Relaxed structures: Fm-3m Au(111) on I41/a CaWO4(112)

14 cells of Au(111) on 2 of CaWO4(112), with [2-31] along [1-10]; the film is strained by +1.1% and −4.0% in the plane and +2.0% along its normal. The learned potential PET-MAD placed the film on the substrate, for up to three pairs of terminations. DFT then relaxed up to 6 Å on each side of the interface, with the rest of the substrate held and the rest of the film rigid, and the same atoms of each slab alone.

The interface (Au70Ca24O96W24), relaxed in r2SCAN+rVV10:
214
Lattice="0 7.3846 0 -13.464 0 0 0 0 44.8" pbc="T T F"
O -13.268 5.688 7.145
O -6.536 5.688 7.145
O -9.557 5.942 8.068
O -2.825 5.942 8.068
O -11.752 0.399 8.276
O -5.02 0.399 8.276
O -9.149 1.527 8.453
O -2.417 1.527 8.453
W -10.117 0.044 8.849
W -3.385 0.044 8.849
W -13.462 5.483 8.831
W -6.73 5.483 8.831
Ca -6.837 1.698 9.018
Ca -0.105 1.698 9.018
Ca -9.975 3.776 8.976
Ca -3.243 3.776 8.976
O -7.674 3.942 9.023
O -0.942 3.942 9.023
O -11.854 5.08 9.541
O -5.122 5.08 9.541
O -7.436 6.965 9.636
O -0.704 6.965 9.636
O -11.46 2.258 10.211
O -4.728 2.258 10.211
O -10.133 7.13 10.637
O -3.401 7.13 10.637
O -7.493 2.203 11.19
O -0.76 2.203 11.19
O -9.673 4.058 11.279
O -2.941 4.058 11.279
O -7.091 5.136 11.714
O -0.359 5.136 11.714
Ca -11.461 5.554 11.936
Ca -4.729 5.554 11.936
W -11.451 1.849 11.953
W -4.719 1.849 11.953
W -8.081 3.684 11.999
W -1.349 3.684 11.999
Ca -8.114 7.351 11.954
Ca -1.382 7.351 11.954
O -12.452 0.387 12.198
O -5.72 0.387 12.198
O -9.841 1.552 12.67
O -3.108 1.552 12.67
O -12.102 3.298 12.773
O -5.37 3.298 12.773
O -9.43 5.851 13.311
O -2.697 5.851 13.311
O -8.112 3.38 13.753
O -1.38 3.38 13.753
O -12.161 5.915 14.278
O -5.429 5.915 14.278
O -7.699 0.312 14.383
O -0.967 0.312 14.383
O -11.818 1.469 14.8
O -5.086 1.469 14.8
W -12.807 0 15.076
W -6.075 0 15.076
Ca -9.441 1.846 15.076
Ca -2.709 1.846 15.076
Ca -12.807 3.692 15.076
Ca -6.075 3.692 15.076
W -9.441 5.538 15.076
W -2.709 5.538 15.076
O -10.43 4.069 15.351
O -3.698 4.069 15.351
O -7.818 5.226 15.768
O -1.086 5.226 15.768
O -10.088 7.008 15.873
O -3.356 7.008 15.873
O -7.404 2.158 16.398
O -0.672 2.158 16.398
O -12.819 7.072 16.841
O -6.087 7.072 16.841
O -10.136 2.223 17.366
O -3.404 2.223 17.366
O -12.406 4.004 17.471
O -5.674 4.004 17.471
O -9.793 5.162 17.888
O -3.061 5.162 17.888
Ca -10.782 0 18.163
Ca -4.05 0 18.163
W -7.416 1.846 18.163
W -0.684 1.846 18.163
W -10.782 3.692 18.163
W -4.05 3.692 18.163
Ca -7.416 5.538 18.163
Ca -0.684 5.538 18.163
O -8.405 0.377 18.439
O -1.673 0.377 18.439
O -12.525 1.534 18.855
O -5.793 1.534 18.855
O -8.063 3.315 18.96
O -1.331 3.315 18.96
O -12.111 5.851 19.486
O -5.379 5.851 19.486
O -10.794 3.38 19.928
O -4.062 3.38 19.928
O -8.1 5.933 20.469
O -1.367 5.938 20.469
O -10.38 0.275 20.563
O -3.649 0.274 20.553
O -7.774 1.46 20.985
O -1.037 1.461 20.983
Ca -12.104 1.856 21.241
Ca -5.375 1.854 21.231
Ca -2.034 3.701 21.248
W -2.032 0.004 21.279
Ca -8.764 3.694 21.259
W -12.122 5.568 21.253
W -5.392 5.572 21.253
W -8.762 7.383 21.284
O -13.109 4.102 21.57
O -6.378 4.106 21.582
O -3.783 5.228 21.95
O -10.514 5.22 21.951
O -12.743 7.048 22.038
O -6.015 7.05 22.036
O -10.049 2.099 22.539
O -3.321 2.099 22.505
O -8.745 7.013 23.04
O -2.011 7.022 23.036
O -12.771 2.224 23.496
O -6.054 2.21 23.467
O -8.338 4.151 23.618
O -1.616 4.174 23.588
O -12.479 5.281 24.066
O -5.749 5.299 24.08
W -13.445 3.757 24.2
W -6.686 3.751 24.193
Ca -13.376 0.133 24.297
Ca -6.631 0.134 24.311
W -10.077 1.798 24.319
W -3.34 1.823 24.289
Ca -10.181 5.488 24.343
Ca -3.45 5.507 24.335
O -11.062 0.332 24.701
O -4.306 0.351 24.688
O -8.455 1.489 24.941
O -1.699 1.559 24.885
O -3.982 3.304 25.03
O -10.691 3.276 25.093
O -6.847 3.49 25.892
O -0.161 3.572 25.909
Au -9.596 5.821 27.743
Au -3.82 6.848 27.721
Au -11.496 0.528 27.801
Au -6.696 6.358 27.797
Au -0.935 7.342 27.751
Au -8.621 1.04 27.855
Au -5.699 1.562 27.914
Au -2.854 2.087 27.901
Au -10.552 3.175 27.891
Au -4.747 4.232 27.916
Au -1.941 4.767 27.889
Au -12.445 5.314 27.919
Au -13.431 2.563 28.015
Au -7.731 3.726 28.023
Au -2.496 0.443 30.287
Au -13.076 0.965 30.306
Au -10.193 1.506 30.284
Au -7.304 2.02 30.306
Au -4.428 2.562 30.316
Au -1.554 3.096 30.316
Au -12.113 3.63 30.314
Au -9.24 4.151 30.326
Au -6.339 4.685 30.31
Au -3.461 5.213 30.332
Au -0.582 5.727 30.306
Au -11.132 6.265 30.316
Au -8.268 6.775 30.294
Au -5.369 7.3 30.307
Au -6.957 0.386 32.701
Au -4.071 0.913 32.701
Au -1.186 1.441 32.701
Au -11.765 1.968 32.701
Au -8.88 2.496 32.701
Au -5.995 3.023 32.701
Au -3.11 3.551 32.701
Au -0.225 4.078 32.701
Au -10.803 4.606 32.701
Au -7.918 5.133 32.701
Au -5.033 5.66 32.701
Au -2.148 6.188 32.701
Au -12.727 6.715 32.701
Au -9.842 7.243 32.701
Au -11.441 0.39 35.125
Au -8.556 0.917 35.125
Au -5.671 1.445 35.125
Au -2.786 1.972 35.125
Au -13.365 2.5 35.125
Au -10.48 3.027 35.125
Au -7.594 3.554 35.125
Au -4.709 4.082 35.125
Au -1.824 4.609 35.125
Au -12.403 5.137 35.125
Au -9.518 5.664 35.125
Au -6.633 6.192 35.125
Au -3.748 6.719 35.125
Au -0.862 7.247 35.125
Au -2.462 0.382 37.612
Au -13.04 0.91 37.612
Au -10.155 1.437 37.612
Au -7.27 1.965 37.612
Au -4.385 2.492 37.612
Au -1.5 3.02 37.612
Au -12.079 3.547 37.612
Au -9.194 4.075 37.612
Au -6.308 4.602 37.612
Au -3.423 5.13 37.612
Au -0.538 5.657 37.612
Au -11.117 6.185 37.612
Au -8.232 6.712 37.612
Au -5.347 7.239 37.612

The strained slab of Fm-3m Au(111) alone (Au70), relaxed in r2SCAN+rVV10:
70
Lattice="0 7.3846 0 -13.464 0 0 0 0 23.04" pbc="T T F"
Au -0.929 0.037 6.692
Au -11.507 0.564 6.692
Au -8.622 1.092 6.692
Au -5.737 1.619 6.692
Au -2.852 2.147 6.692
Au -13.431 2.674 6.692
Au -10.546 3.201 6.692
Au -7.661 3.729 6.692
Au -4.775 4.256 6.692
Au -1.89 4.784 6.692
Au -12.469 5.311 6.692
Au -9.584 5.839 6.692
Au -6.699 6.366 6.692
Au -3.814 6.894 6.692
Au -2.507 0.511 9.132
Au -13.086 1.038 9.132
Au -10.201 1.566 9.132
Au -7.316 2.093 9.132
Au -4.43 2.621 9.132
Au -1.545 3.148 9.132
Au -12.124 3.676 9.132
Au -9.239 4.203 9.132
Au -6.354 4.731 9.132
Au -3.469 5.258 9.132
Au -0.583 5.786 9.132
Au -11.162 6.313 9.132
Au -8.277 6.841 9.132
Au -5.392 7.368 9.132
Au -6.975 0.486 11.521
Au -4.09 1.014 11.521
Au -1.205 1.541 11.521
Au -11.784 2.068 11.521
Au -8.899 2.596 11.521
Au -6.013 3.123 11.521
Au -3.128 3.651 11.521
Au -0.243 4.178 11.521
Au -10.822 4.706 11.521
Au -7.937 5.233 11.521
Au -5.052 5.761 11.521
Au -2.167 6.288 11.521
Au -12.745 6.816 11.521
Au -9.86 7.343 11.521
Au -11.46 0.49 13.945
Au -8.575 1.018 13.945
Au -5.689 1.545 13.945
Au -2.804 2.072 13.945
Au -13.383 2.6 13.945
Au -10.498 3.127 13.945
Au -7.613 3.655 13.945
Au -4.728 4.182 13.945
Au -1.843 4.71 13.945
Au -12.421 5.237 13.945
Au -9.536 5.765 13.945
Au -6.651 6.292 13.945
Au -3.766 6.82 13.945
Au -0.881 7.347 13.945
Au -2.48 0.483 16.432
Au -13.059 1.01 16.432
Au -10.174 1.538 16.432
Au -7.289 2.065 16.432
Au -4.403 2.593 16.432
Au -1.518 3.12 16.432
Au -12.097 3.647 16.432
Au -9.212 4.175 16.432
Au -6.327 4.702 16.432
Au -3.442 5.23 16.432
Au -0.557 5.757 16.432
Au -11.135 6.285 16.432
Au -8.25 6.812 16.432
Au -5.365 7.34 16.432
